Relaxed structures: I4/mmm TiGa3(101) on P63mc ZnS(10-10) [4H polytype]

5 cells of TiGa3(101) on 2 of ZnS(10-10), with [1-3-1] along [1-210]; the film is strained by +4.6% and +1.4% in the plane and −1.7% along its normal. The learned potential PET-MAD placed the film on the substrate, for up to three pairs of terminations. DFT then relaxed up to 6 Å on each side of the interface, with the rest of the substrate held and the rest of the film rigid, and the same atoms of each slab alone.

The interface (60 Ga, 48 S, 20 Ti and 48 Zn atoms), relaxed in r2SCAN+rVV10:
176
Lattice="7.5918 0 0 0 12.425 0 0 0 46.08" pbc="T T F"
S 3.791 0.62 6.836
S 7.587 0.62 6.836
Zn -0.001 2.664 7.516
Zn 3.795 2.664 7.516
Zn 1.893 12.233 7.896
Zn 5.689 12.233 7.896
S 1.896 9.954 7.967
S 5.692 9.954 7.967
S 1.896 3.836 8.062
S 5.692 3.836 8.062
Zn 1.893 6.008 8.641
Zn 5.689 6.008 8.641
Zn 3.795 9.543 9.111
Zn 7.59 9.543 9.111
S 3.792 7.029 9.219
S 7.588 7.029 9.219
S 1.897 0.694 10.213
S 5.693 0.694 10.213
Zn 1.897 2.979 10.346
Zn 5.693 2.979 10.346
S 3.795 3.869 11.356
S 7.591 3.869 11.356
Zn 0 6.196 11.428
Zn 3.796 6.196 11.428
S 0 10.081 11.39
S 3.795 10.081 11.39
Zn 3.795 12.41 11.365
Zn 7.591 12.41 11.365
S 1.898 6.989 12.47
S 5.694 6.989 12.47
Zn 1.898 9.319 12.47
Zn 5.694 9.319 12.47
S 0 0.776 13.566
S 3.796 0.776 13.566
Zn 0 3.107 13.566
Zn 3.796 3.107 13.566
S 1.898 3.886 14.662
S 5.694 3.886 14.662
Zn 1.898 6.209 14.662
Zn 5.694 6.209 14.662
S 1.898 10.098 14.662
S 5.694 10.098 14.662
Zn 1.898 12.422 14.662
Zn 5.694 12.422 14.662
S 0 6.989 15.757
S 3.796 6.989 15.757
Zn 0 9.319 15.757
Zn 3.796 9.319 15.757
S 1.898 0.776 16.853
S 5.694 0.776 16.853
Zn 1.898 3.107 16.853
Zn 5.694 3.107 16.853
S 0 3.886 17.949
S 3.796 3.886 17.949
Zn 0 6.209 17.949
Zn 3.796 6.209 17.949
S 0 10.098 17.949
S 3.796 10.098 17.949
Zn 0 12.422 17.949
Zn 3.796 12.422 17.949
S 1.898 6.989 19.045
S 5.694 6.989 19.045
Zn 1.898 9.319 19.045
Zn 5.694 9.319 19.045
S 0 0.776 20.14
S 3.796 0.776 20.14
Zn 0 3.107 20.14
Zn 3.796 3.107 20.14
S 1.905 3.877 21.239
Zn 1.897 6.193 21.207
Zn 5.661 6.162 21.209
S 1.95 10.091 21.232
S 5.67 10.133 21.198
Zn 1.896 0 21.274
Zn 5.698 0.051 21.282
S 5.661 3.856 21.294
S 7.572 6.986 22.228
Zn 7.568 9.307 22.187
S 3.779 6.955 22.336
Zn 3.842 9.291 22.345
Zn 1.95 3.071 23.415
S 2.001 0.764 23.485
S 5.793 0.808 23.471
Zn 5.505 3.097 23.538
S 0.142 10.241 24.248
S 7.558 3.88 24.389
Zn 0.039 6.187 24.373
Zn 3.686 6.09 24.479
S 4.146 10.066 24.57
Zn 3.907 12.397 24.578
S 3.632 3.799 24.846
Zn 0.169 0.363 24.904
Zn 2.063 9.479 25.212
S 5.695 6.709 25.506
S 1.827 7.182 25.46
Zn 6.431 10.908 26.05
Ga 0.314 2.793 26.443
Ga 4.542 0.872 26.847
Ga 6.119 8.479 26.995
Ga 1.407 11.032 27.012
Ti 4.111 10.579 27.337
Ti 2.847 3.141 27.517
Ti 7.3 0.554 27.697
Ti 5.688 5.673 27.71
Ga 2.937 5.89 27.662
Ti 1.287 8.17 27.707
Ga 5.724 2.831 28.025
Ga 0.7 4.941 28.113
Ga 2.514 0.374 28.413
Ga 4.083 7.939 28.449
Ga 7.147 10.289 28.579
Ga 5.271 12.324 29.247
Ga 0.82 2.409 29.269
Ga 6.948 7.309 29.317
Ga 2.395 9.902 29.367
Ga 4.134 4.461 29.507
Ga 3.614 1.996 30.143
Ga 2.078 7.002 30.135
Ga 6.715 4.532 30.166
Ga 5.112 9.601 30.168
Ga 0.603 12.075 30.199
Ti 6.392 1.724 30.928
Ti 4.894 6.707 30.934
Ti 1.846 4.215 30.956
Ti 0.334 9.179 30.97
Ti 3.361 11.713 31.03
Ga 1.629 1.444 31.842
Ga 3.12 8.858 31.847
Ga 6.175 11.37 31.842
Ga 4.678 3.846 31.937
Ga 0.096 6.364 31.853
Ga 4.424 1.068 32.679
Ga 7.46 3.553 32.679
Ga 2.905 6.038 32.679
Ga 5.942 8.523 32.679
Ga 1.387 11.008 32.679
Ga 7.223 0.746 33.519
Ga 2.668 3.231 33.519
Ga 5.705 5.716 33.519
Ga 1.149 8.2 33.519
Ga 4.186 10.685 33.519
Ti 2.433 0.409 34.378
Ti 5.469 2.894 34.378
Ti 0.914 5.379 34.378
Ti 3.951 7.864 34.378
Ti 6.988 10.349 34.378
Ga 5.249 0.059 35.225
Ga 0.694 2.544 35.225
Ga 3.731 5.029 35.225
Ga 6.768 7.514 35.225
Ga 2.213 9.999 35.225
Ga 3.46 2.252 36.07
Ga 6.497 4.737 36.07
Ga 1.942 7.222 36.07
Ga 4.979 9.707 36.07
Ga 0.423 12.193 36.07
Ga 6.257 1.93 36.794
Ga 1.702 4.415 36.794
Ga 4.739 6.9 36.794
Ga 0.184 9.385 36.794
Ga 3.22 11.87 36.794
Ti 1.494 1.559 37.799
Ti 4.53 4.044 37.799
Ti 7.567 6.529 37.799
Ti 3.012 9.014 37.799
Ti 6.049 11.499 37.799
Ga 4.174 1.38 38.681
Ga 7.211 3.865 38.681
Ga 2.656 6.35 38.681
Ga 5.692 8.835 38.681
Ga 1.137 11.32 38.681
Ga 6.683 1.4 39.27
Ga 2.128 3.885 39.27
Ga 5.165 6.37 39.27
Ga 0.61 8.855 39.27
Ga 3.647 11.34 39.27

The strained slab of I4/mmm TiGa3(101) alone (60 Ga and 20 Ti atoms), relaxed in r2SCAN+rVV10:
80
Lattice="7.5918 0 0 0 12.425 0 0 0 25.6" pbc="T T F"
Ga 4.724 0.686 6.566
Ga 0.169 3.172 6.566
Ga 3.205 5.657 6.567
Ga 6.242 8.142 6.566
Ga 1.687 10.626 6.566
Ti 7.321 0.605 7.368
Ti 2.766 3.091 7.368
Ti 5.803 5.575 7.368
Ti 1.248 8.06 7.368
Ti 4.285 10.545 7.368
Ga 2.463 0.338 7.766
Ga 5.5 2.823 7.768
Ga 0.945 5.308 7.768
Ga 3.982 7.794 7.768
Ga 7.019 10.278 7.767
Ga 0.811 2.384 9.035
Ga 3.848 4.869 9.036
Ga 6.885 7.354 9.035
Ga 2.329 9.839 9.035
Ga 5.366 12.324 9.035
Ga 3.617 2.044 9.761
Ga 6.654 4.529 9.761
Ga 2.098 7.015 9.761
Ga 5.135 9.5 9.761
Ga 0.58 11.985 9.761
Ti 6.383 1.754 10.651
Ti 1.828 4.239 10.651
Ti 4.864 6.724 10.651
Ti 0.309 9.209 10.651
Ti 3.346 11.694 10.65
Ga 1.628 1.375 11.49
Ga 4.664 3.86 11.49
Ga 0.109 6.345 11.49
Ga 3.146 8.83 11.489
Ga 6.183 11.315 11.489
Ga 4.421 1.049 12.345
Ga 7.458 3.534 12.345
Ga 2.903 6.019 12.345
Ga 5.94 8.504 12.345
Ga 1.385 10.989 12.345
Ga 7.221 0.727 13.185
Ga 2.666 3.212 13.185
Ga 5.702 5.697 13.185
Ga 1.147 8.182 13.185
Ga 4.184 10.667 13.185
Ti 2.43 0.39 14.044
Ti 5.467 2.875 14.044
Ti 0.912 5.36 14.044
Ti 3.949 7.845 14.044
Ti 6.985 10.33 14.044
Ga 5.247 0.041 14.891
Ga 0.692 2.526 14.891
Ga 3.729 5.011 14.891
Ga 6.765 7.496 14.891
Ga 2.21 9.981 14.891
Ga 3.458 2.234 15.736
Ga 6.495 4.719 15.736
Ga 1.94 7.204 15.736
Ga 4.976 9.689 15.736
Ga 0.421 12.174 15.736
Ga 6.255 1.912 16.46
Ga 1.7 4.397 16.46
Ga 4.737 6.882 16.46
Ga 0.182 9.367 16.46
Ga 3.218 11.852 16.46
Ti 1.491 1.541 17.465
Ti 4.528 4.026 17.465
Ti 7.565 6.511 17.465
Ti 3.01 8.996 17.465
Ti 6.046 11.481 17.465
Ga 4.172 1.362 18.347
Ga 7.208 3.847 18.347
Ga 2.653 6.332 18.347
Ga 5.69 8.817 18.347
Ga 1.135 11.302 18.347
Ga 6.681 1.381 18.936
Ga 2.126 3.866 18.936
Ga 5.163 6.351 18.936
Ga 0.608 8.836 18.936
Ga 3.644 11.321 18.936

The interface (60 Ga, 48 S, 20 Ti and 48 Zn atoms), relaxed in r2SCAN+rVV10:
176
Lattice="7.5918 0 0 0 12.425 0 0 0 46.08" pbc="T T F"
S 3.791 0.62 6.716
S 7.587 0.62 6.716
Zn -0.001 2.664 7.396
Zn 3.795 2.664 7.396
S 1.896 9.954 7.848
S 5.692 9.954 7.848
Zn 1.893 12.233 7.777
Zn 5.689 12.233 7.777
S 1.896 3.836 7.942
S 5.692 3.836 7.942
Zn 1.893 6.008 8.521
Zn 5.689 6.008 8.521
Zn 3.795 9.543 8.991
Zn 7.59 9.543 8.991
S 3.792 7.029 9.099
S 7.588 7.029 9.099
S 1.897 0.694 10.094
S 5.693 0.694 10.094
Zn 1.897 2.979 10.227
Zn 5.693 2.979 10.227
S 3.795 3.869 11.237
S 7.591 3.869 11.237
Zn 3.795 12.41 11.246
Zn 7.591 12.41 11.246
Zn 0 6.196 11.309
Zn 3.796 6.196 11.309
S 0 10.081 11.27
S 3.795 10.081 11.27
S 1.898 6.989 12.35
S 5.694 6.989 12.35
Zn 1.898 9.319 12.35
Zn 5.694 9.319 12.35
S 0 0.776 13.446
S 3.796 0.776 13.446
Zn 0 3.107 13.446
Zn 3.796 3.107 13.446
S 1.898 3.886 14.542
S 5.694 3.886 14.542
Zn 1.898 6.209 14.542
Zn 5.694 6.209 14.542
S 1.898 10.098 14.542
S 5.694 10.098 14.542
Zn 1.898 12.422 14.542
Zn 5.694 12.422 14.542
S 0 6.989 15.638
S 3.796 6.989 15.638
Zn 0 9.319 15.638
Zn 3.796 9.319 15.638
S 1.898 0.776 16.733
S 5.694 0.776 16.733
Zn 1.898 3.107 16.733
Zn 5.694 3.107 16.733
S 0 3.886 17.829
S 3.796 3.886 17.829
Zn 0 6.209 17.829
Zn 3.796 6.209 17.829
S 0 10.098 17.829
S 3.796 10.098 17.829
Zn 0 12.422 17.829
Zn 3.796 12.422 17.829
S 1.898 6.989 18.925
S 5.694 6.989 18.925
Zn 1.898 9.319 18.925
Zn 5.694 9.319 18.925
S 0 0.776 20.021
S 3.796 0.776 20.021
Zn 0 3.107 20.021
Zn 3.796 3.107 20.021
Zn 1.894 6.152 21.058
Zn 5.688 6.18 21.103
S 1.924 10.131 21.088
S 5.711 10.126 21.082
Zn 1.893 0.036 21.17
Zn 5.694 0.034 21.157
S 1.898 3.844 21.151
S 5.697 3.864 21.157
S 0.027 6.966 22.139
S 3.76 7.014 22.095
Zn 0.019 9.29 22.084
Zn 3.824 9.356 22.173
S 1.846 0.755 23.41
S 5.678 0.778 23.376
Zn 1.964 3.077 23.37
Zn 5.64 3.108 23.381
Zn 3.674 6.077 24.186
Zn 0.103 6.189 24.317
S 0.072 10.056 24.255
S 3.87 10.189 24.336
S 3.793 3.825 24.533
S 0.025 3.879 24.454
Zn 7.539 12.398 24.546
Zn 3.785 0.141 24.636
S 5.65 7.056 25.013
Zn 1.955 9.145 25.174
Zn 5.811 9.366 25.414
S 1.956 6.878 25.562
Ga 3.233 1.611 26.709
Ga 0.042 3.833 26.811
Ga 6.771 12.094 26.951
Ga 5.056 6.442 27.117
Ga 2.577 9.934 27.39
Ga 1.641 12.157 27.711
Ga 6.07 1.994 27.845
Ga 3.247 4.257 27.77
Ga 4.978 9.424 27.761
Ga 0.092 6.857 27.947
Ti 2.829 7.3 28.499
Ti 1.427 2.252 28.635
Ti 7.552 9.698 28.596
Ti 4.41 12.177 28.572
Ti 5.964 4.646 28.722
Ga 1.234 5.022 29.333
Ga 7.275 0.113 29.507
Ga 4.175 2.52 29.463
Ga 5.673 7.601 29.508
Ga 2.695 10.096 29.778
Ga 2.496 0.464 30.347
Ga 3.961 5.463 30.315
Ga 5.52 10.393 30.281
Ga 7.064 2.921 30.357
Ga 0.994 7.926 30.362
Ga 5.271 0.771 31.145
Ga 6.841 5.744 31.119
Ga 2.233 3.29 31.151
Ga 3.762 8.199 31.182
Ga 0.63 10.731 31.175
Ti 0.487 1.11 32.022
Ti 5.034 3.613 32.007
Ti 2 6.077 32.027
Ti 6.556 8.568 32.021
Ti 3.548 11.067 32.051
Ga 3.289 1.45 32.884
Ga 0.253 3.934 32.884
Ga 4.808 6.419 32.884
Ga 1.771 8.905 32.884
Ga 6.326 11.389 32.884
Ga 6.082 1.778 33.717
Ga 3.045 4.263 33.717
Ga 0.008 6.748 33.717
Ga 4.563 9.233 33.717
Ga 1.527 11.718 33.717
Ga 1.289 2.1 34.556
Ga 5.844 4.585 34.556
Ga 2.808 7.07 34.556
Ga 7.362 9.555 34.556
Ga 4.326 12.04 34.556
Ti 4.117 2.471 35.396
Ti 1.08 4.956 35.396
Ti 5.635 7.441 35.396
Ti 2.599 9.926 35.396
Ti 7.154 12.411 35.396
Ga 2.341 0.288 36.288
Ga 6.896 2.773 36.288
Ga 3.86 5.258 36.288
Ga 0.823 7.743 36.288
Ga 5.378 10.228 36.288
Ga 5.112 0.583 36.986
Ga 2.076 3.068 36.986
Ga 6.631 5.553 36.986
Ga 3.594 8.038 36.986
Ga 0.557 10.523 36.986
Ga 0.461 1.093 38.118
Ga 5.016 3.578 38.118
Ga 1.979 6.063 38.118
Ga 6.535 8.548 38.118
Ga 3.498 11.033 38.118
Ti 3.224 1.375 38.676
Ti 0.187 3.86 38.676
Ti 4.742 6.345 38.676
Ti 1.706 8.83 38.676
Ti 6.261 11.315 38.676
Ga 5.897 1.549 39.415
Ga 2.86 4.034 39.415
Ga 7.415 6.519 39.415
Ga 4.378 9.004 39.415
Ga 1.341 11.489 39.415

The strained slab of I4/mmm TiGa3(101) alone (60 Ga and 20 Ti atoms), relaxed in r2SCAN+rVV10:
80
Lattice="7.5918 0 0 0 12.425 0 0 0 25.6" pbc="T T F"
Ga 3.878 2.172 6.612
Ga 0.84 4.656 6.612
Ga 5.398 7.144 6.612
Ga 2.361 9.628 6.612
Ga 6.915 12.112 6.612
Ga 6.363 2.11 7.209
Ga 3.325 4.595 7.21
Ga 0.29 7.08 7.209
Ga 4.845 9.566 7.209
Ga 1.808 12.05 7.209
Ti 1.434 2.266 8.111
Ti 5.989 4.751 8.111
Ti 2.953 7.236 8.111
Ti 7.508 9.721 8.111
Ti 4.471 12.206 8.111
Ga 7.279 0.124 9.106
Ga 4.242 2.609 9.106
Ga 1.206 5.094 9.105
Ga 5.761 7.579 9.106
Ga 2.724 10.064 9.106
Ga 2.493 0.456 9.838
Ga 7.048 2.942 9.837
Ga 4.011 5.426 9.838
Ga 0.975 7.911 9.838
Ga 5.53 10.396 9.838
Ga 5.267 0.764 10.68
Ga 2.23 3.249 10.68
Ga 6.785 5.734 10.68
Ga 3.748 8.219 10.68
Ga 0.711 10.704 10.68
Ti 0.488 1.11 11.552
Ti 5.043 3.595 11.552
Ti 2.006 6.08 11.552
Ti 6.561 8.565 11.552
Ti 3.525 11.05 11.552
Ga 3.283 1.437 12.405
Ga 0.247 3.922 12.405
Ga 4.802 6.407 12.405
Ga 1.765 8.892 12.405
Ga 6.32 11.377 12.405
Ga 6.075 1.765 13.238
Ga 3.039 4.25 13.238
Ga 0.002 6.735 13.238
Ga 4.557 9.22 13.238
Ga 1.52 11.705 13.238
Ga 1.283 2.087 14.078
Ga 5.838 4.572 14.078
Ga 2.801 7.057 14.078
Ga 7.356 9.542 14.078
Ga 4.32 12.027 14.078
Ti 4.111 2.458 14.918
Ti 1.074 4.943 14.918
Ti 5.629 7.428 14.918
Ti 2.593 9.913 14.918
Ti 7.148 12.398 14.918
Ga 2.335 0.275 15.81
Ga 6.89 2.76 15.81
Ga 3.853 5.245 15.81
Ga 0.817 7.73 15.81
Ga 5.372 10.215 15.81
Ga 5.106 0.57 16.507
Ga 2.07 3.055 16.507
Ga 6.625 5.54 16.507
Ga 3.588 8.025 16.507
Ga 0.551 10.51 16.507
Ga 0.455 1.08 17.639
Ga 5.01 3.565 17.639
Ga 1.973 6.05 17.639
Ga 6.528 8.535 17.639
Ga 3.492 11.02 17.639
Ti 3.218 1.362 18.198
Ti 0.181 3.847 18.198
Ti 4.736 6.332 18.198
Ti 1.7 8.817 18.198
Ti 6.255 11.302 18.198
Ga 5.891 1.536 18.936
Ga 2.854 4.021 18.936
Ga 7.409 6.506 18.936
Ga 4.372 8.991 18.936
Ga 1.335 11.476 18.936
